Relaxed structures: Cmcm NbB(001) on P-3c1 Mg4Ta2O9(0001)

6 cells of NbB(001) on 4 of Mg4Ta2O9(0001), with [010] along [1-100]; the film is strained by +4.0% and +1.9% in the plane and −1.3% along its normal. The learned potential PET-MAD placed the film on the substrate, for up to three pairs of terminations. DFT then relaxed up to 6 Å on each side of the interface, with the rest of the substrate held and the rest of the film rigid, and the same atoms of each slab alone.

The interface (48 B, 48 Mg, 48 Nb, 108 O and 24 Ta atoms), relaxed in r2SCAN+rVV10:
276
Lattice="0 8.8946 0 -10.2706 0 0 0 0 46.08" pbc="T T F"
Mg -5.136 2.961 6.883
Mg 0 2.961 6.883
Mg -7.703 7.409 6.883
Mg -2.568 7.409 6.883
O -8.593 0.121 7.27
O -3.458 0.121 7.27
O -6.083 1.387 7.267
O -0.947 1.387 7.267
O -8.434 2.927 7.27
O -3.299 2.927 7.27
O -6.025 4.568 7.27
O -0.89 4.568 7.27
O -8.65 5.834 7.267
O -3.515 5.834 7.267
O -5.867 7.374 7.27
O -0.732 7.374 7.27
Ta -7.703 4.443 8.101
Ta -2.568 4.443 8.101
Ta -5.136 8.89 8.101
Ta -0.001 8.89 8.101
Mg -7.704 1.479 8.632
Mg -2.568 1.479 8.632
Mg -5.136 5.926 8.632
Mg -0.001 5.926 8.632
O -9.524 1.298 9.586
O -4.389 1.298 9.586
O -6.954 3.148 9.588
O -1.819 3.148 9.588
O -9.203 4.444 9.586
O -4.067 4.444 9.586
O -6.956 5.745 9.586
O -1.821 5.745 9.586
O -9.522 7.596 9.588
O -4.386 7.596 9.588
O -6.635 8.892 9.586
O -1.5 8.892 9.586
Mg -5.136 2.964 10.455
Mg -0.001 2.964 10.455
Mg -7.704 7.412 10.455
Mg -2.568 7.412 10.455
Ta -5.135 0 11.081
Ta 0 0 11.081
Ta -7.703 4.447 11.081
Ta -2.567 4.447 11.081
O -5.883 1.55 11.901
O -0.748 1.55 11.901
O -8.671 3.025 11.901
O -3.536 3.025 11.901
O -5.987 4.32 11.901
O -0.851 4.32 11.901
O -8.451 5.997 11.901
O -3.316 5.997 11.901
O -6.103 7.472 11.901
O -0.968 7.472 11.901
O -8.554 8.768 11.901
O -3.419 8.768 11.901
Mg -7.703 1.482 12.854
Mg -2.568 1.482 12.854
Mg -5.135 5.93 12.854
Mg 0 5.93 12.854
Mg -5.135 2.965 13.305
Mg 0 2.965 13.305
Mg -7.703 7.412 13.305
Mg -2.568 7.412 13.305
O -6.851 0.127 14.258
O -1.716 0.127 14.258
O -9.303 1.423 14.258
O -4.167 1.423 14.258
O -6.955 2.897 14.258
O -1.819 2.897 14.258
O -9.419 4.574 14.258
O -4.284 4.574 14.258
O -6.735 5.87 14.258
O -1.6 5.87 14.258
O -9.522 7.345 14.258
O -4.387 7.345 14.258
Ta -5.135 0 15.068
Ta 0 0 15.068
Ta -7.703 4.447 15.068
Ta -2.568 4.447 15.068
Mg -7.703 1.482 15.736
Mg -2.568 1.482 15.736
Mg -5.135 5.93 15.736
Mg 0 5.93 15.736
O -8.785 0 16.569
O -3.65 0 16.569
O -5.878 1.287 16.569
O -0.743 1.287 16.569
O -8.446 3.161 16.569
O -3.31 3.161 16.569
O -6.217 4.447 16.569
O -1.082 4.447 16.569
O -8.446 5.734 16.569
O -3.31 5.734 16.569
O -5.878 7.608 16.569
O -0.743 7.608 16.569
Mg -5.135 2.965 17.402
Mg 0 2.965 17.402
Mg -7.703 7.412 17.402
Mg -2.568 7.412 17.402
Ta -5.135 0 18.071
Ta 0 0 18.071
Ta -7.703 4.447 18.071
Ta -2.568 4.447 18.071
O -9.522 1.55 18.88
O -4.387 1.55 18.88
O -6.735 3.025 18.88
O -1.6 3.025 18.88
O -9.419 4.32 18.88
O -4.284 4.32 18.88
O -6.955 5.997 18.88
O -1.819 5.997 18.88
O -9.303 7.472 18.88
O -4.167 7.472 18.88
O -6.851 8.768 18.88
O -1.716 8.768 18.88
Mg -7.703 1.482 19.834
Mg -2.568 1.482 19.834
Mg -5.135 5.93 19.834
Mg 0 5.93 19.834
Mg -5.135 2.965 20.285
Mg 0 2.965 20.285
Mg -7.703 7.412 20.285
Mg -2.568 7.412 20.285
O -8.554 0.127 21.238
O -3.419 0.127 21.238
O -6.103 1.423 21.238
O -0.968 1.423 21.238
O -8.451 2.897 21.238
O -3.316 2.897 21.238
O -5.987 4.574 21.238
O -0.851 4.574 21.238
O -8.671 5.87 21.238
O -3.536 5.87 21.238
O -5.883 7.345 21.238
O -0.748 7.345 21.238
Ta -10.265 0.004 22.038
Ta -2.563 4.438 22.045
Ta -5.135 0.003 22.052
Ta -7.709 4.447 22.054
Mg -7.712 1.487 22.728
Mg -2.55 1.482 22.717
Mg -5.135 5.941 22.688
Mg 0 5.93 22.704
O -9.574 1.369 23.462
O -4.088 4.436 23.507
O -6.938 5.773 23.532
O -9.558 7.616 23.543
O -6.609 8.882 23.541
O -4.353 1.277 23.57
O -6.98 3.174 23.588
O -1.852 3.195 23.55
O -9.191 4.437 23.592
O -1.8 5.755 23.586
O -4.439 7.616 23.584
O -1.507 8.857 23.581
Mg -5.128 2.96 24.444
Mg -2.64 7.429 24.413
Mg -7.731 7.459 24.442
Mg -0.065 3.021 24.465
Ta -10.23 0.084 25.006
Ta -2.699 4.498 25.037
Ta -5.173 0.03 25.076
Ta -7.599 4.525 25.056
O -8.465 0.128 25.554
O -5.916 1.601 25.699
O -0.766 1.599 25.707
O -8.445 6.047 25.696
O -3.416 6.078 25.688
O -5.886 4.427 25.838
O -3.56 3.045 25.869
O -1.057 4.294 26.006
O -3.473 8.724 25.981
O -6.17 7.647 26.107
O -8.551 3.285 26.215
O -0.603 7.679 26.287
Mg -10.218 5.838 26.406
Mg -2.559 1.494 26.465
Mg -7.642 1.547 26.562
Mg -5.116 6.047 26.684
Nb -5.145 3.656 28.343
Nb -1.64 3.846 28.318
Nb -6.8 8.106 28.342
Nb -3.42 8.234 28.337
Nb -8.565 3.771 28.362
Nb -0.067 8.189 28.355
B -8.588 0.828 28.528
B -5.139 0.908 28.496
B -1.693 0.945 28.54
B -3.419 5.337 28.466
B -6.85 5.35 28.517
B -10.231 5.401 28.596
Nb -6.851 1.76 29.83
Nb -3.424 1.791 29.849
Nb -5.116 6.211 29.828
Nb -10.258 1.792 29.871
B -3.42 4.346 29.913
B -6.837 4.367 29.949
Nb -8.535 6.244 29.885
Nb -1.731 6.238 29.875
B -5.128 8.814 29.943
B -10.259 4.372 29.975
B -8.551 8.786 29.956
B -1.726 8.82 29.953
B -8.55 0.974 31.487
B -5.133 0.977 31.475
B -1.712 0.983 31.484
Nb -5.129 3.645 31.452
Nb -8.547 3.651 31.467
Nb -1.714 3.657 31.461
B -10.268 5.429 31.497
B -6.835 5.417 31.487
B -3.425 5.419 31.472
Nb -10.268 8.107 31.469
Nb -6.836 8.096 31.462
Nb -3.426 8.1 31.463
Nb -10.267 1.759 33.022
Nb -6.84 1.756 33.014
Nb -3.422 1.76 33.017
B -10.266 4.426 33.038
B -6.84 4.423 33.034
B -3.421 4.422 33.029
Nb -8.551 6.207 33.023
Nb -5.13 6.201 33.014
Nb -1.714 6.207 33.022
B -8.552 8.87 33.034
B -5.13 8.873 33.033
B -1.711 8.875 33.036
B -8.555 0.979 34.58
B -5.131 0.979 34.58
B -1.708 0.979 34.58
Nb -8.554 3.627 34.58
Nb -5.131 3.627 34.58
Nb -1.707 3.627 34.58
B -10.267 5.427 34.58
B -6.843 5.427 34.58
B -3.419 5.427 34.58
Nb -10.266 8.075 34.58
Nb -6.843 8.075 34.58
Nb -3.419 8.075 34.58
B -10.268 4.421 36.131
B -6.844 4.421 36.131
B -3.421 4.421 36.131
B -8.556 8.869 36.131
B -5.132 8.869 36.131
B -1.709 8.869 36.131
Nb -10.267 1.76 36.152
Nb -6.843 1.76 36.152
Nb -3.419 1.76 36.152
Nb -8.555 6.207 36.152
Nb -5.131 6.207 36.152
Nb -1.708 6.207 36.152
B -8.556 1.011 37.673
B -5.132 1.011 37.673
B -1.708 1.011 37.673
B -10.267 5.458 37.673
B -6.844 5.458 37.673
B -3.42 5.458 37.673
Nb -8.554 3.612 37.763
Nb -5.13 3.612 37.763
Nb -1.707 3.612 37.763
Nb -10.266 8.059 37.763
Nb -6.842 8.059 37.763
Nb -3.419 8.059 37.763
B -8.554 0.074 39.158
B -5.13 0.074 39.158
B -1.707 0.074 39.158
Nb -10.266 1.667 39.214
Nb -6.843 1.667 39.214
Nb -3.419 1.667 39.214
B -10.266 4.521 39.158
B -6.842 4.521 39.158
B -3.419 4.521 39.158
Nb -8.554 6.115 39.214
Nb -5.131 6.115 39.214
Nb -1.707 6.115 39.214

The strained slab of Cmcm NbB(001) alone (48 B and 48 Nb atoms), relaxed in r2SCAN+rVV10:
96
Lattice="0 8.8946 0 -10.2706 0 0 0 0 24" pbc="T T F"
Nb -8.569 3.755 6.634
Nb -5.146 3.755 6.634
Nb -1.722 3.755 6.634
Nb -6.857 8.202 6.634
Nb -3.434 8.202 6.634
Nb -0.01 8.202 6.634
B -8.569 0.903 6.676
B -5.146 0.904 6.676
B -1.722 0.904 6.676
B -6.857 5.351 6.676
B -3.434 5.351 6.676
B -0.01 5.351 6.676
Nb -6.857 1.813 8.057
Nb -3.434 1.813 8.057
Nb -0.01 1.813 8.057
Nb -8.569 6.261 8.057
Nb -5.146 6.261 8.057
Nb -1.722 6.261 8.057
B -6.857 4.406 8.159
B -3.434 4.406 8.159
B -0.01 4.406 8.159
B -8.569 8.853 8.159
B -5.146 8.853 8.159
B -1.722 8.853 8.159
B -8.569 1.014 9.679
B -5.146 1.014 9.679
B -1.722 1.014 9.679
Nb -8.569 3.687 9.669
Nb -5.146 3.687 9.669
Nb -1.722 3.687 9.669
B -6.857 5.461 9.679
B -3.434 5.461 9.679
B -0.01 5.461 9.679
Nb -6.857 8.134 9.669
Nb -3.434 8.134 9.669
Nb -0.01 8.134 9.669
B -8.569 0.012 11.238
B -5.146 0.012 11.238
B -1.722 0.012 11.238
Nb -6.857 1.791 11.22
Nb -3.434 1.791 11.22
Nb -0.01 1.791 11.22
B -6.857 4.459 11.238
B -3.434 4.459 11.238
B -0.01 4.459 11.238
Nb -8.569 6.239 11.22
Nb -5.146 6.239 11.22
Nb -1.722 6.239 11.22
B -8.569 1.013 12.781
B -5.146 1.013 12.781
B -1.722 1.013 12.781
Nb -8.569 3.662 12.781
Nb -5.145 3.662 12.781
Nb -1.722 3.662 12.781
B -6.857 5.461 12.781
B -3.434 5.461 12.781
B -0.01 5.461 12.781
Nb -6.857 8.109 12.781
Nb -3.433 8.109 12.781
Nb -0.01 8.109 12.781
B -8.57 0.008 14.332
B -5.147 0.008 14.332
B -1.723 0.008 14.332
B -6.859 4.455 14.332
B -3.435 4.455 14.332
B -0.011 4.455 14.332
Nb -6.857 1.794 14.354
Nb -3.434 1.794 14.354
Nb -0.01 1.794 14.354
Nb -8.569 6.241 14.354
Nb -5.146 6.241 14.354
Nb -1.722 6.241 14.354
B -8.57 1.045 15.874
B -5.147 1.045 15.874
B -1.723 1.045 15.874
B -6.858 5.492 15.874
B -3.435 5.492 15.874
B -0.011 5.492 15.874
Nb -8.568 3.646 15.964
Nb -5.145 3.646 15.964
Nb -1.721 3.646 15.964
Nb -6.857 8.093 15.964
Nb -3.433 8.093 15.964
Nb -0.009 8.093 15.964
B -8.569 0.108 17.36
B -5.145 0.108 17.36
B -1.721 0.108 17.36
Nb -6.857 1.702 17.416
Nb -3.434 1.702 17.416
Nb -0.01 1.702 17.416
B -6.857 4.555 17.36
B -3.433 4.555 17.36
B -0.01 4.555 17.36
Nb -8.569 6.149 17.416
Nb -5.145 6.149 17.416
Nb -1.722 6.149 17.416
